Relaxed structures: Cu2ZnGeS4

In Cu2ZnGeS4, one Zn atom in 4 was replaced by Be or Na. All runs used one cell of 32 atoms, in which the atoms and the lattice relaxed.

Be substituting for Zn in Cu2ZnGeS4 (I-4), 1 in 4, relaxed in r2SCAN (VASP):
{"group": "I-4", "cell": {"a": 7.472, "c": 20.833}, "sites": [["Be", "2a", 0, 0, 0], ["Cu", "4e", 0, 0, 0.2532], ["Cu", "4f", 0, 0.5, 0.502], ["Cu", "8g", 0.245, 0.7515, 0.8772], ["Ge", "8g", 0.2445, 0.7525, 0.1232], ["S", "8g", 0.0021, 0.7562, 0.1871], ["S", "8g", 0.0033, 0.255, 0.4368], ["S", "8g", 0.0046, 0.2371, 0.9419], ["S", "8g", 0.0054, 0.7497, 0.6837], ["Zn", "2b", 0, 0, 0.5], ["Zn", "2c", 0, 0.5, 0.25], ["Zn", "2d", 0, 0.5, 0.75]]}

Be substituting for Zn in Cu2ZnGeS4 (I-4), 1 in 4, relaxed in PBEsol (VASP):
{"group": "I-4", "cell": {"a": 7.419, "c": 20.755}, "sites": [["Be", "2a", 0, 0, 0], ["Cu", "4e", 0, 0, 0.2536], ["Cu", "4f", 0, 0.5, 0.5016], ["Cu", "8g", 0.2442, 0.7527, 0.877], ["Ge", "8g", 0.2448, 0.7528, 0.1232], ["S", "8g", 0.0002, 0.7575, 0.1876], ["S", "8g", 0.0005, 0.2558, 0.4369], ["S", "8g", 0.0022, 0.2378, 0.9424], ["S", "8g", 0.0023, 0.7504, 0.6839], ["Zn", "2b", 0, 0, 0.5], ["Zn", "2c", 0, 0.5, 0.25], ["Zn", "2d", 0, 0.5, 0.75]]}

Na substituting for Zn in Cu2ZnGeS4 (I-4), 1 in 4, relaxed in r2SCAN (VASP):
{"group": "I-4", "cell": {"a": 7.505, "c": 21.458}, "sites": [["Cu", "4e", 0, 0, 0.2451], ["Cu", "4f", 0, 0.5, 0.501], ["Cu", "8g", 0.2476, 0.7523, 0.3728], ["Ge", "8g", 0.2413, 0.7508, 0.6264], ["Na", "2a", 0, 0, 0], ["S", "8g", 0.0011, 0.7608, 0.6904], ["S", "8g", 0.0039, 0.2534, 0.4361], ["S", "8g", 0.0045, 0.2718, 0.9289], ["S", "8g", 0.0069, 0.7501, 0.1853], ["Zn", "2b", 0, 0, 0.5], ["Zn", "2c", 0, 0.5, 0.25], ["Zn", "2d", 0, 0.5, 0.75]]}

Na substituting for Zn in Cu2ZnGeS4 (I-4), 1 in 4, relaxed in PBEsol (VASP):
{"group": "I-4", "cell": {"a": 7.452, "c": 21.391}, "sites": [["Cu", "4e", 0, 0, 0.2447], ["Cu", "4f", 0, 0.5, 0.5005], ["Cu", "8g", 0.2457, 0.7527, 0.3726], ["Ge", "8g", 0.2409, 0.7506, 0.6264], ["Na", "2a", 0, 0, 0], ["S", "8g", 0.0011, 0.274, 0.9289], ["S", "8g", 0.0014, 0.238, 0.6909], ["S", "8g", 0.0015, 0.2544, 0.4365], ["S", "8g", 0.0042, 0.7507, 0.1854], ["Zn", "2b", 0, 0, 0.5], ["Zn", "2c", 0, 0.5, 0.25], ["Zn", "2d", 0, 0.5, 0.75]]}
